Relaxed crystal structures

PbCu2HgSeS3 (Cm), relaxed in r2SCAN:
{"group": "Cm", "cell": {"a": 8.023, "b": 8.068, "c": 6.937, "beta": 125.21}, "sites": [["Cu", "4b", 0, 0.2368, 0], ["Hg", "2a", 0.4941, 0, 0.4815], ["Pb", "2a", 0.987, 0, 0.4864], ["Se", "2a", 0.3973, 0, 0.7884], ["S", "2a", 0.8856, 0, 0.7824], ["S", "4b", 0.3477, 0.2478, 0.1958]]}

Ag2HgSnSeS3 (Cm), relaxed in r2SCAN:
{"group": "Cm", "cell": {"a": 8.289, "b": 8.166, "c": 7.299, "beta": 124.38}, "sites": [["Ag", "4b", 0, 0.2295, 0], ["Hg", "2a", 0.4814, 0, 0.4848], ["Sn", "2a", 0.9824, 0, 0.484], ["Se", "2a", 0.3547, 0, 0.7468], ["S", "2a", 0.8621, 0, 0.719], ["S", "4b", 0.3678, 0.2623, 0.2406]]}

Ag2ZnSnSeS3 (Cm), relaxed in r2SCAN:
{"group": "Cm", "cell": {"a": 7.916, "b": 7.783, "c": 7.319, "beta": 122.82}, "sites": [["Ag", "4b", 0, 0.2286, 0], ["Zn", "2a", 0.4987, 0, 0.4815], ["Sn", "2a", 0.9961, 0, 0.4885], ["Se", "2a", 0.3778, 0, 0.7311], ["S", "2a", 0.851, 0, 0.7077], ["S", "4b", 0.3806, 0.2456, 0.2576]]}

Ag2CdSnSeS3 (Cm), relaxed in r2SCAN:
{"group": "Cm", "cell": {"a": 8.252, "b": 8.145, "c": 7.294, "beta": 124.21}, "sites": [["Ag", "4b", 0, 0.2315, 0], ["Cd", "2a", 0.4906, 0, 0.4815], ["Sn", "2a", 0.9886, 0, 0.4862], ["Se", "2a", 0.3605, 0, 0.7427], ["S", "2a", 0.8659, 0, 0.72], ["S", "4b", 0.3704, 0.2614, 0.244]]}
